Relaxed structures from a DFT study of H at the coincidence interface of Cu(111) with β-Si3N4(0001)

They can include metastable forms and reference structures, such as a clean host or a free molecule. Learned potentials proposed many of the starting structures, and made any amorphous part.

A periodic cell (Cu60HN32Si24), relaxed in r2SCAN with the first 23 atoms held:
117
Lattice="7.5849 0 0 -3.7924 6.5687 0 0 0 25.8632" pbc="T T T"
N 2.398 0.211 22.353
N 6.218 1.977 22.353
Si 0.215 2.674 22.405
N 0.006 4.386 22.438
N 2.779 4.402 22.353
Si -1.581 5.061 22.405
Si 1.384 5.423 22.405
Si 2.376 1.151 23.797
Si 5.415 1.488 23.797
N 1.024 2.183 23.835
N 3.799 2.197 23.798
Si 3.604 3.951 23.797
N -2.411 4.607 23.835
N 1.406 6.37 23.835
Cu 0.073 2.855 25.473
Cu -1.353 5.094 25.473
Cu 1.299 5.21 25.473
Cu 3.699 0.677 25.832
Cu 5.165 2.87 25.832
Cu 2.532 3.043 25.832
Cu 1.276 0.68 25.851
Cu 6.373 0.77 25.851
Cu 3.747 5.14 25.851
Cu 0.018 4.378 1.663
Cu 1.278 2.202 1.945
Cu -2.498 4.375 1.941
Cu 1.271 6.555 1.941
Cu 0.016 0 2.003
Cu -1.202 2.208 1.96
Cu 3.811 2.187 1.976
Cu 2.508 4.405 1.965
Cu -1.252 6.519 1.959
Cu 2.548 1.444 4.003
Cu 0.029 1.462 4.02
Cu 5.092 1.453 4.001
Cu 3.814 3.65 3.999
Cu -1.222 3.658 3.966
Cu 1.268 3.652 3.974
Cu -2.5 5.827 4.016
Cu 0.028 5.809 3.969
Cu 2.542 5.835 4.018
Cu 3.828 0.708 6.042
Cu 2.551 2.911 6.043
Cu 5.096 2.916 6.04
Cu 1.293 0.717 6.066
Cu 6.355 0.716 6.067
Cu 0.029 2.915 6.063
Cu -1.227 5.095 6.059
Cu 1.292 5.096 6.064
Cu 3.827 5.098 6.055
Cu -1.238 2.165 8.119
Cu 1.297 2.165 8.105
Cu 3.83 2.173 8.081
Cu -2.492 4.37 8.105
Cu 0.04 4.368 8.117
Cu 2.581 4.369 8.118
Cu -3.757 6.542 8.123
Cu -1.228 6.559 8.124
Cu 1.307 6.558 8.119
Cu -1.202 3.64 10.134
Cu 1.31 3.627 10.118
Cu 0.01 1.437 10.172
Cu 5.068 1.443 10.195
Cu 2.582 1.466 10.166
Cu 3.87 3.624 10.165
Cu -2.464 5.815 10.194
Cu 0.056 5.808 10.159
Cu 2.554 5.798 10.216
Cu 1.235 0.738 12.149
Cu 3.803 0.635 12.233
Cu 6.243 0.587 12.214
Cu 2.645 2.992 12.182
Cu 5.214 2.977 12.215
Cu 3.973 5.096 12.223
H 1.028 2.384 12.522
N -0.029 4.44 13.535
N 2.419 0.203 13.648
N 2.701 4.417 13.641
Si -1.661 5.062 13.615
Si 1.355 5.515 13.613
N 6.238 2.016 13.66
Si 0.181 2.755 13.758
N 3.785 2.221 14.997
Si 2.411 1.171 15.078
Si 5.376 1.538 15.084
N 1.025 2.214 15.15
Si 3.56 3.941 15.068
N -2.437 4.629 15.12
N 1.389 6.393 15.129
N 2.384 0.243 16.55
N -0.01 4.399 16.534
N 6.196 1.982 16.559
Si 0.192 2.686 16.592
N 2.776 4.409 16.553
Si -1.595 5.09 16.557
Si 1.379 5.429 16.561
Si 2.407 1.176 18.008
Si 5.373 1.52 18.01
N 1.003 2.188 18.03
N 3.79 2.208 17.992
Si 3.589 3.924 18.002
N -2.417 4.633 18.013
N 1.402 6.368 18.02
N 2.388 0.229 19.459
N 6.204 1.971 19.463
Si 0.199 2.678 19.484
N -0.001 4.391 19.474
N 2.787 4.408 19.46
Si -1.585 5.076 19.471
Si 1.384 5.422 19.474
Si 2.407 1.171 20.912
Si 5.378 1.509 20.913
N 1.009 2.186 20.928
N 3.795 2.2 20.931
Si 3.601 3.917 20.909
N -2.405 4.62 20.924
N 1.406 6.359 20.927

A periodic cell (Cu60HN32Si24), relaxed in r2SCAN with the first 23 atoms held:
117
Lattice="7.5849 0 0 -3.7924 6.5687 0 0 0 25.8632" pbc="T T T"
N 2.398 0.211 22.353
N 6.218 1.977 22.353
Si 0.215 2.674 22.405
N 0.006 4.386 22.438
N 2.779 4.402 22.353
Si -1.581 5.061 22.405
Si 1.384 5.423 22.405
Si 2.376 1.151 23.797
Si 5.415 1.488 23.797
N 1.024 2.183 23.835
N 3.799 2.197 23.798
Si 3.604 3.951 23.797
N -2.411 4.607 23.835
N 1.406 6.37 23.835
Cu 0.073 2.855 25.473
Cu -1.353 5.094 25.473
Cu 1.299 5.21 25.473
Cu 3.699 0.677 25.832
Cu 5.165 2.87 25.832
Cu 2.532 3.043 25.832
Cu 1.276 0.68 25.851
Cu 6.373 0.77 25.851
Cu 3.747 5.14 25.851
Cu 0.005 4.387 1.67
Cu 1.266 2.211 1.945
Cu -2.508 4.383 1.946
Cu 1.26 6.566 1.946
Cu 0.006 0.008 2.007
Cu -1.214 2.216 1.965
Cu 3.799 2.198 1.981
Cu 2.497 4.416 1.964
Cu -1.263 6.53 1.965
Cu 0.008 1.477 4.025
Cu 2.524 1.464 4.009
Cu 5.068 1.469 4.011
Cu -1.247 3.673 3.979
Cu 1.246 3.669 3.975
Cu 3.791 3.669 4.008
Cu -2.523 5.842 4.026
Cu 0.005 5.829 3.979
Cu 2.522 5.852 4.025
Cu 1.259 0.743 6.078
Cu 3.792 0.737 6.058
Cu 6.321 0.744 6.078
Cu -0.003 2.935 6.066
Cu 2.52 2.935 6.058
Cu 5.058 2.938 6.058
Cu -1.266 5.123 6.066
Cu 1.261 5.122 6.066
Cu 3.79 5.126 6.077
Cu 2.516 0.023 8.141
Cu 5.059 0.018 8.128
Cu 1.256 2.202 8.126
Cu 3.787 2.205 8.11
Cu 6.312 2.2 8.145
Cu -2.539 4.401 8.126
Cu -0.007 4.397 8.093
Cu 2.529 4.397 8.143
Cu -0.006 0.017 8.15
Cu -0.02 1.48 10.229
Cu 2.525 1.501 10.207
Cu 5.025 1.474 10.21
Cu -1.282 3.674 10.165
Cu 1.255 3.659 10.164
Cu 3.801 3.651 10.209
Cu 2.526 5.846 10.229
Cu -2.531 5.868 10.226
Cu 0 5.866 10.161
H -0.009 4.404 10.982
Cu 6.237 0.613 12.242
Cu 1.186 0.879 12.241
Cu 3.943 5.122 12.243
Cu 3.78 0.661 12.254
Cu 2.452 2.984 12.253
Cu 5.135 2.972 12.256
N 0.002 4.393 13.522
N 2.425 0.161 13.649
Si 0.28 2.665 13.622
Si -1.634 5.013 13.62
Si 1.36 5.496 13.622
N 6.244 2.041 13.651
N 2.709 4.403 13.651
N 3.795 2.2 14.986
Si 2.417 1.148 15.074
Si 5.395 1.535 15.075
N 1.03 2.181 15.124
Si 3.572 3.918 15.075
N -2.425 4.604 15.123
N 1.403 6.386 15.124
N 0.003 4.39 16.526
N 2.397 0.227 16.551
N 6.204 1.976 16.552
Si 0.202 2.675 16.559
N 2.786 4.397 16.552
Si -1.582 5.074 16.558
Si 1.389 5.419 16.559
Si 2.41 1.169 18.002
Si 5.381 1.514 18.003
N 1.007 2.182 18.015
N 3.796 2.199 17.988
Si 3.597 3.914 18.003
N -2.409 4.623 18.014
N 1.413 6.361 18.015
N 2.39 0.225 19.458
N 6.209 1.966 19.459
Si 0.205 2.673 19.472
N 0.005 4.388 19.472
N 2.792 4.403 19.459
Si -1.58 5.072 19.471
Si 1.389 5.418 19.472
Si 2.408 1.17 20.909
Si 5.382 1.507 20.909
N 1.009 2.186 20.925
N 3.798 2.197 20.931
Si 3.603 3.914 20.909
N -2.403 4.618 20.925
N 1.409 6.357 20.925

A periodic cell (Cu59HN32Si24), relaxed in r2SCAN with the first 23 atoms held:
116
Lattice="7.5849 0 0 -3.7924 6.5687 0 0 0 25.8632" pbc="T T T"
N 2.398 0.211 22.353
N 6.218 1.977 22.353
Si 0.215 2.674 22.405
N 0.006 4.386 22.438
N 2.779 4.402 22.353
Si -1.581 5.061 22.405
Si 1.384 5.423 22.405
Si 2.376 1.151 23.797
Si 5.415 1.488 23.797
N 1.024 2.183 23.835
N 3.799 2.197 23.798
Si 3.604 3.951 23.797
N -2.411 4.607 23.835
N 1.406 6.37 23.835
Cu 0.073 2.855 25.473
Cu -1.353 5.094 25.473
Cu 1.299 5.21 25.473
Cu 3.699 0.677 25.832
Cu 5.165 2.87 25.832
Cu 2.532 3.043 25.832
Cu 1.276 0.68 25.851
Cu 6.373 0.77 25.851
Cu 3.747 5.14 25.851
Cu 0.014 4.389 1.671
Cu 0.013 0.01 2.011
Cu -1.208 2.217 1.969
Cu 1.276 2.211 1.952
Cu 3.807 2.2 1.986
Cu -2.5 4.385 1.95
Cu 2.506 4.415 1.97
Cu -1.255 6.533 1.973
Cu 1.268 6.567 1.952
Cu 0.023 1.481 4.034
Cu 2.541 1.467 4.023
Cu 5.085 1.472 4.02
Cu -1.229 3.676 3.985
Cu 1.263 3.671 3.984
Cu 3.806 3.671 4.02
Cu -2.507 5.844 4.037
Cu 0.02 5.831 3.99
Cu 2.537 5.852 4.035
Cu 1.282 0.745 6.092
Cu 3.817 0.738 6.069
Cu 6.349 0.745 6.085
Cu 0.025 2.941 6.086
Cu 2.54 2.941 6.073
Cu 5.086 2.942 6.068
Cu -1.234 5.121 6.083
Cu 1.283 5.119 6.087
Cu 3.813 5.128 6.094
Cu 2.547 0.021 8.145
Cu 5.092 0.023 8.131
Cu -1.244 2.198 8.15
Cu 3.816 2.213 8.114
Cu -2.507 4.409 8.135
Cu 0.023 0.022 8.173
Cu 1.287 2.204 8.15
Cu 0.029 4.392 8.156
Cu 2.558 4.398 8.173
Cu 0.008 1.516 10.25
Cu 2.573 1.504 10.197
Cu 5.049 1.485 10.207
Cu 1.295 3.649 10.219
Cu -1.236 3.687 10.166
Cu 3.829 3.659 10.217
Cu 0.042 5.842 10.158
Cu 2.543 5.845 10.239
Cu -2.472 5.879 10.245
Cu 3.795 0.612 12.211
Cu 6.245 0.624 12.242
Cu 1.236 0.992 12.223
Cu 5.162 3.014 12.216
Cu 3.974 5.164 12.223
H 2.519 3.55 13.121
N 0.01 4.358 13.46
N 2.43 0.161 13.62
Si 0.201 2.605 13.582
Si -1.629 5.003 13.583
Si 1.325 5.512 13.581
N 6.163 2.048 13.657
N 2.71 4.391 13.673
N 3.764 2.193 14.991
Si 2.388 1.138 15.053
Si 5.359 1.52 15.078
N 0.997 2.166 15.088
Si 3.593 3.903 15.115
N -2.425 4.613 15.108
N 1.409 6.363 15.106
N 2.389 0.226 16.538
N 6.184 1.968 16.544
Si 0.186 2.664 16.538
N -0.003 4.381 16.508
N 2.786 4.396 16.56
Si -1.584 5.075 16.55
Si 1.382 5.41 16.552
Si 2.402 1.167 17.994
Si 5.374 1.508 18.003
N 0.996 2.178 17.997
N 3.79 2.196 17.987
Si 3.597 3.911 18.013
N -2.409 4.62 18.008
N 1.405 6.354 18.007
N 2.385 0.225 19.451
N 6.205 1.961 19.454
Si 0.201 2.669 19.464
N 0.002 4.385 19.463
N 2.79 4.403 19.461
Si -1.582 5.071 19.468
Si 1.385 5.416 19.47
Si 2.406 1.169 20.907
Si 5.381 1.506 20.911
N 1.006 2.185 20.918
N 3.796 2.196 20.927
Si 3.603 3.913 20.912
N -2.403 4.617 20.922
N 1.407 6.356 20.922

A periodic cell (Cu60HN32Si24), relaxed in r2SCAN with the first 23 atoms held:
117
Lattice="7.5849 0 0 -3.7924 6.5687 0 0 0 25.8632" pbc="T T T"
N 2.398 0.211 22.353
N 6.218 1.977 22.353
Si 0.215 2.674 22.405
N 0.006 4.386 22.438
N 2.779 4.402 22.353
Si -1.581 5.061 22.405
Si 1.384 5.423 22.405
Si 2.376 1.151 23.797
Si 5.415 1.488 23.797
N 1.024 2.183 23.835
N 3.799 2.197 23.798
Si 3.604 3.951 23.797
N -2.411 4.607 23.835
N 1.406 6.37 23.835
Cu 0.073 2.855 25.473
Cu -1.353 5.094 25.473
Cu 1.299 5.21 25.473
Cu 3.699 0.677 25.832
Cu 5.165 2.87 25.832
Cu 2.532 3.043 25.832
Cu 1.276 0.68 25.851
Cu 6.373 0.77 25.851
Cu 3.747 5.14 25.851
Cu 0.017 4.386 1.669
Cu 1.279 2.209 1.948
Cu -2.498 4.383 1.946
Cu 1.27 6.563 1.945
Cu 0.016 0.006 2.007
Cu -1.203 2.218 1.962
Cu 3.811 2.195 1.982
Cu 2.509 4.413 1.968
Cu -1.254 6.529 1.967
Cu 0.028 1.475 4.022
Cu 2.546 1.461 4.013
Cu 5.093 1.465 4.01
Cu -1.225 3.671 3.979
Cu 1.268 3.665 3.978
Cu 3.812 3.665 4.012
Cu -2.504 5.839 4.03
Cu 0.025 5.825 3.978
Cu 2.542 5.849 4.024
Cu 1.288 0.741 6.075
Cu 3.826 0.731 6.053
Cu 6.359 0.736 6.084
Cu 0.028 2.931 6.067
Cu 2.549 2.93 6.064
Cu 5.092 2.93 6.058
Cu -1.233 5.117 6.073
Cu 1.291 5.116 6.065
Cu 3.817 5.122 6.078
Cu 2.555 0.024 8.131
Cu 5.105 0.013 8.12
Cu -1.229 2.193 8.145
Cu 1.294 2.194 8.129
Cu 3.826 2.193 8.113
Cu -2.506 4.387 8.123
Cu 0.036 4.387 8.108
Cu 2.568 4.393 8.143
Cu 0.054 0.004 8.165
Cu 0.101 5.869 10.14
Cu 0.03 1.48 10.232
Cu 2.558 1.504 10.211
Cu 5.068 1.479 10.199
Cu -1.215 3.64 10.165
Cu 3.828 3.64 10.213
Cu 1.297 3.658 10.151
Cu 2.584 5.839 10.221
Cu -2.454 5.839 10.27
H -1.03 5.077 10.985
Cu 3.779 0.65 12.248
Cu 6.227 0.607 12.239
Cu 2.438 2.98 12.248
Cu 1.17 0.879 12.257
Cu 5.105 2.956 12.259
Cu 3.909 5.121 12.262
N -0.02 4.392 13.498
N 2.419 0.16 13.648
N 6.229 2.037 13.648
Si 0.263 2.666 13.613
Si -1.654 5.015 13.626
Si 1.341 5.492 13.618
N 2.684 4.393 13.661
N 3.783 2.199 14.989
Si 2.405 1.149 15.072
Si 5.383 1.532 15.075
N 1.017 2.183 15.118
Si 3.557 3.916 15.079
N -2.441 4.605 15.128
N 1.388 6.383 15.121
N 2.385 0.228 16.549
N -0.008 4.389 16.521
N 6.194 1.973 16.55
Si 0.192 2.674 16.556
N 2.775 4.396 16.556
Si -1.593 5.076 16.559
Si 1.378 5.419 16.558
Si 2.402 1.17 18.001
Si 5.374 1.513 18.003
N 0.999 2.183 18.011
N 3.789 2.199 17.989
Si 3.59 3.914 18.004
N -2.416 4.623 18.016
N 1.404 6.36 18.015
N 2.385 0.226 19.457
N 6.204 1.966 19.458
Si 0.2 2.673 19.471
N 0 4.388 19.471
N 2.787 4.403 19.461
Si -1.585 5.072 19.471
Si 1.384 5.418 19.472
Si 2.406 1.17 20.909
Si 5.38 1.507 20.91
N 1.007 2.186 20.923
N 3.795 2.197 20.931
Si 3.601 3.914 20.909
N -2.405 4.618 20.926
N 1.406 6.357 20.926

A periodic cell (Cu60HN32Si24), relaxed in r2SCAN with the first 23 atoms held:
117
Lattice="7.5849 0 0 -3.7924 6.5687 0 0 0 25.8632" pbc="T T T"
N 2.398 0.211 22.353
N 6.218 1.977 22.353
Si 0.215 2.674 22.405
N 0.006 4.386 22.438
N 2.779 4.402 22.353
Si -1.581 5.061 22.405
Si 1.384 5.423 22.405
Si 2.376 1.151 23.797
Si 5.415 1.488 23.797
N 1.024 2.183 23.835
N 3.799 2.197 23.798
Si 3.604 3.951 23.797
N -2.411 4.607 23.835
N 1.406 6.37 23.835
Cu 0.073 2.855 25.473
Cu -1.353 5.094 25.473
Cu 1.299 5.21 25.473
Cu 3.699 0.677 25.832
Cu 5.165 2.87 25.832
Cu 2.532 3.043 25.832
Cu 1.276 0.68 25.851
Cu 6.373 0.77 25.851
Cu 3.747 5.14 25.851
Cu 0.012 4.383 1.668
Cu 1.273 2.205 1.947
Cu -2.502 4.378 1.946
Cu 1.266 6.562 1.946
Cu 0.011 0.003 2.007
Cu -1.208 2.213 1.963
Cu 3.805 2.192 1.982
Cu 2.504 4.41 1.966
Cu -1.258 6.525 1.966
Cu 0.016 1.469 4.024
Cu 2.537 1.454 4.01
Cu 5.082 1.46 4.011
Cu -1.234 3.661 3.979
Cu 1.257 3.659 3.976
Cu 3.801 3.659 4.011
Cu -2.514 5.831 4.026
Cu 0.016 5.817 3.975
Cu 2.532 5.841 4.025
Cu 3.81 0.72 6.05
Cu 1.273 0.728 6.068
Cu 6.34 0.726 6.077
Cu 0.016 2.923 6.073
Cu 2.534 2.923 6.059
Cu 5.075 2.924 6.061
Cu -1.245 5.103 6.065
Cu 1.274 5.104 6.071
Cu 3.804 5.111 6.079
Cu 2.535 0.006 8.11
Cu 5.08 0.004 8.121
Cu -1.251 2.176 8.135
Cu 1.281 2.174 8.126
Cu 3.806 2.183 8.111
Cu -2.517 4.385 8.126
Cu 0.014 4.375 8.128
Cu 2.551 4.38 8.143
Cu -3.774 6.566 8.155
Cu 0.057 5.806 10.14
Cu 0 1.48 10.23
Cu 2.557 1.498 10.21
Cu 5.066 1.463 10.204
Cu -1.243 3.64 10.153
Cu 1.272 3.635 10.154
Cu 3.826 3.631 10.212
Cu -2.517 5.815 10.228
Cu 2.537 5.823 10.23
H -1.188 6.526 11.048
Cu 6.256 0.61 12.243
Cu 2.442 3 12.248
Cu 5.146 2.971 12.243
Cu 3.822 0.631 12.269
Cu 1.18 0.89 12.267
Cu 3.936 5.109 12.253
N -0.001 4.391 13.486
Si 0.277 2.664 13.618
Si -1.637 5.013 13.624
Si 1.355 5.5 13.619
N 2.432 0.158 13.664
N 6.242 2.043 13.653
N 2.702 4.405 13.658
N 3.792 2.201 14.99
Si 2.415 1.149 15.081
Si 5.391 1.536 15.076
N 1.028 2.184 15.122
Si 3.568 3.919 15.078
N -2.427 4.603 15.126
N 1.399 6.386 15.125
N 0.001 4.391 16.521
N 2.393 0.228 16.556
N 6.202 1.975 16.553
Si 0.2 2.675 16.558
N 2.784 4.399 16.555
Si -1.584 5.076 16.56
Si 1.387 5.421 16.559
Si 2.408 1.171 18.006
Si 5.38 1.514 18.004
N 1.005 2.185 18.014
N 3.795 2.2 17.991
Si 3.596 3.915 18.004
N -2.409 4.622 18.016
N 1.41 6.361 18.016
N 2.388 0.226 19.46
N 6.208 1.966 19.459
Si 0.203 2.674 19.472
N 0.004 4.389 19.472
N 2.791 4.404 19.46
Si -1.581 5.072 19.472
Si 1.388 5.419 19.472
Si 2.407 1.171 20.91
Si 5.381 1.508 20.91
N 1.009 2.187 20.925
N 3.797 2.198 20.931
Si 3.603 3.914 20.909
N -2.403 4.618 20.925
N 1.409 6.357 20.926

A periodic cell (Cu60HN32Si24), relaxed in r2SCAN with the first 23 atoms held:
117
Lattice="7.5849 0 0 -3.7924 6.5687 0 0 0 25.8632" pbc="T T T"
N 2.398 0.211 22.353
N 6.218 1.977 22.353
Si 0.215 2.674 22.405
N 0.006 4.386 22.438
N 2.779 4.402 22.353
Si -1.581 5.061 22.405
Si 1.384 5.423 22.405
Si 2.376 1.151 23.797
Si 5.415 1.488 23.797
N 1.024 2.183 23.835
N 3.799 2.197 23.798
Si 3.604 3.951 23.797
N -2.411 4.607 23.835
N 1.406 6.37 23.835
Cu 0.073 2.855 25.473
Cu -1.353 5.094 25.473
Cu 1.299 5.21 25.473
Cu 3.699 0.677 25.832
Cu 5.165 2.87 25.832
Cu 2.532 3.043 25.832
Cu 1.276 0.68 25.851
Cu 6.373 0.77 25.851
Cu 3.747 5.14 25.851
Cu 0.007 4.386 1.662
Cu 1.267 2.21 1.943
Cu -2.507 4.383 1.942
Cu 1.261 6.564 1.944
Cu 0.006 0.007 2.003
Cu -1.214 2.216 1.966
Cu 3.799 2.197 1.979
Cu 2.497 4.414 1.964
Cu -1.262 6.528 1.965
Cu 0.009 1.476 4.021
Cu 2.526 1.461 4.007
Cu 5.07 1.467 4.007
Cu -1.244 3.674 3.972
Cu 1.246 3.667 3.969
Cu 3.793 3.667 4.005
Cu -2.522 5.84 4.021
Cu 0.007 5.825 3.973
Cu 2.523 5.85 4.02
Cu 3.796 0.729 6.049
Cu 2.519 2.934 6.047
Cu 5.065 2.937 6.049
Cu 1.261 0.738 6.071
Cu 6.327 0.739 6.072
Cu 0 2.934 6.062
Cu -1.26 5.119 6.062
Cu 1.263 5.116 6.062
Cu 3.793 5.125 6.069
Cu 2.516 0.022 8.13
Cu 5.066 0.013 8.114
Cu 1.257 2.192 8.112
Cu 3.79 2.201 8.086
Cu 6.313 2.189 8.13
Cu -2.537 4.402 8.112
Cu -0.004 4.392 8.102
Cu 2.538 4.394 8.13
Cu -0.002 0.012 8.156
Cu -1.26 3.682 10.119
Cu 1.239 3.664 10.12
Cu 0.005 5.837 10.119
Cu -0.028 1.497 10.233
Cu 2.529 1.5 10.181
Cu 5.026 1.466 10.185
Cu 3.808 3.646 10.183
Cu 2.516 5.82 10.233
Cu -2.504 5.864 10.23
Cu 3.768 0.607 12.179
Cu 6.222 0.597 12.227
Cu 1.185 0.898 12.226
Cu 2.42 3.019 12.18
Cu 5.188 2.982 12.181
Cu 3.966 5.111 12.228
N 0.004 4.392 13.511
Si 0.288 2.663 13.579
Si -1.637 5.007 13.578
Si 1.359 5.501 13.579
N 2.43 0.158 13.653
N 6.245 2.043 13.655
N 2.707 4.399 13.656
H 3.796 2.199 13.85
N 3.796 2.199 14.895
Si 2.336 1.09 15.079
Si 5.487 1.491 15.08
N 1.016 2.175 15.126
Si 3.565 4.017 15.08
N -2.421 4.62 15.125
N 1.417 6.373 15.126
N 0.004 4.389 16.526
N 2.402 0.225 16.561
N 6.204 1.979 16.563
Si 0.207 2.68 16.561
N 2.784 4.393 16.562
Si -1.578 5.067 16.56
Si 1.383 5.419 16.561
N 3.797 2.198 17.939
Si 2.407 1.172 18.011
Si 5.381 1.508 18.012
N 1.006 2.183 18.014
Si 3.603 3.916 18.011
N -2.406 4.624 18.014
N 1.414 6.358 18.015
N 2.395 0.228 19.457
N 6.205 1.968 19.458
Si 0.202 2.673 19.476
N 0.005 4.387 19.464
N 2.793 4.397 19.457
Si -1.578 5.074 19.475
Si 1.391 5.415 19.476
Si 2.408 1.17 20.916
Si 5.383 1.507 20.917
N 1.008 2.184 20.92
N 3.798 2.197 20.913
Si 3.604 3.915 20.916
N -2.403 4.619 20.92
N 1.411 6.356 20.92

A slab (Cu60HN32Si24), relaxed in r2SCAN with the first 23 atoms held:
117
Lattice="7.5849 0 0 -3.7924 6.5687 0 0 0 37.65" pbc="T T F"
N 2.398 0.211 15.464
N 6.218 1.977 15.464
Si 0.215 2.674 15.516
N 0.006 4.386 15.549
N 2.779 4.402 15.464
Si -1.581 5.061 15.516
Si 1.384 5.423 15.516
Si 2.376 1.151 16.909
Si 5.415 1.488 16.909
N 1.024 2.183 16.947
N 3.798 2.197 16.91
Si 3.604 3.951 16.909
N -2.411 4.607 16.947
N 1.406 6.37 16.947
Cu 0.073 2.856 18.585
Cu -1.353 5.094 18.585
Cu 1.298 5.21 18.585
Cu 3.698 0.677 18.944
Cu 5.165 2.87 18.944
Cu 2.532 3.043 18.944
Cu 1.276 0.68 18.962
Cu 6.373 0.77 18.962
Cu 3.747 5.14 18.962
H 0.992 2.146 5.523
N 0.015 4.362 6.512
Si 0.158 2.554 6.654
N 2.848 4.441 6.741
N 2.402 0.204 6.764
N 6.211 1.915 6.756
Si -1.385 5.189 6.992
Si 1.443 5.188 6.96
Si 2.389 1.169 8.126
Si 5.379 1.507 8.125
Si 3.615 3.913 8.125
N 1.007 2.217 8.182
N 3.789 2.192 8.165
N -2.341 4.536 8.241
N 1.339 6.334 8.227
Si 0.181 2.645 9.632
N 2.357 0.234 9.661
N 6.199 1.923 9.655
N 0.014 4.381 9.658
N 2.834 4.419 9.655
Si -1.571 5.084 9.702
Si 1.414 5.401 9.694
Si 2.397 1.17 11.097
Si 5.381 1.505 11.099
N 1.001 2.192 11.114
N 3.794 2.191 11.122
Si 3.604 3.907 11.102
N -2.396 4.604 11.145
N 1.406 6.352 11.141
N 2.382 0.227 12.571
N 6.208 1.96 12.569
Si 0.202 2.671 12.568
N 0.005 4.386 12.605
N 2.797 4.4 12.571
Si -1.577 5.072 12.588
Si 1.391 5.411 12.586
Si 2.405 1.172 14.01
Si 5.382 1.505 14.011
N 1.007 2.187 14.039
Si 3.605 3.911 14.012
N -2.403 4.616 14.047
N 1.411 6.355 14.046
N 3.798 2.195 14.059
Cu 0.005 4.387 20.655
Cu -1.215 2.215 20.939
Cu 1.266 2.21 20.926
Cu -2.511 4.383 20.927
Cu 2.495 4.416 20.938
Cu -1.267 6.528 20.938
Cu 1.258 6.567 20.928
Cu 0.004 0.008 20.983
Cu 3.797 2.197 20.959
Cu 0.002 1.478 23.006
Cu 2.522 1.46 22.987
Cu 5.067 1.471 22.989
Cu -1.251 3.67 22.959
Cu 1.245 3.67 22.955
Cu 3.783 3.669 22.988
Cu -2.527 5.843 23.007
Cu -0.002 5.832 22.959
Cu 2.52 5.85 23.005
Cu 3.792 0.737 25.037
Cu -0.002 2.937 25.049
Cu 2.516 2.931 25.035
Cu 5.053 2.938 25.037
Cu 1.253 5.121 25.049
Cu 1.254 0.742 25.061
Cu 6.319 0.737 25.062
Cu -1.266 5.117 25.051
Cu 3.79 5.126 25.061
Cu 2.519 0.012 27.103
Cu 5.047 0.011 27.11
Cu 7.575 0.014 27.141
Cu -1.272 2.206 27.1
Cu 1.253 2.207 27.111
Cu 3.782 2.203 27.096
Cu -2.535 4.395 27.112
Cu -0.01 4.393 27.125
Cu 2.517 4.395 27.1
Cu 2.497 1.465 29.137
Cu 5.06 1.467 29.137
Cu 3.777 3.685 29.137
Cu -0.016 1.513 29.185
Cu -1.263 3.674 29.186
Cu 1.235 3.676 29.188
Cu -2.512 5.84 29.184
Cu -0.015 5.837 29.186
Cu 2.483 5.835 29.187
Cu 1.248 0.746 31.134
Cu 6.308 0.743 31.136
Cu 3.779 0.787 31.123
Cu 2.553 2.913 31.124
Cu 5.005 2.913 31.123
Cu 3.782 5.127 31.135
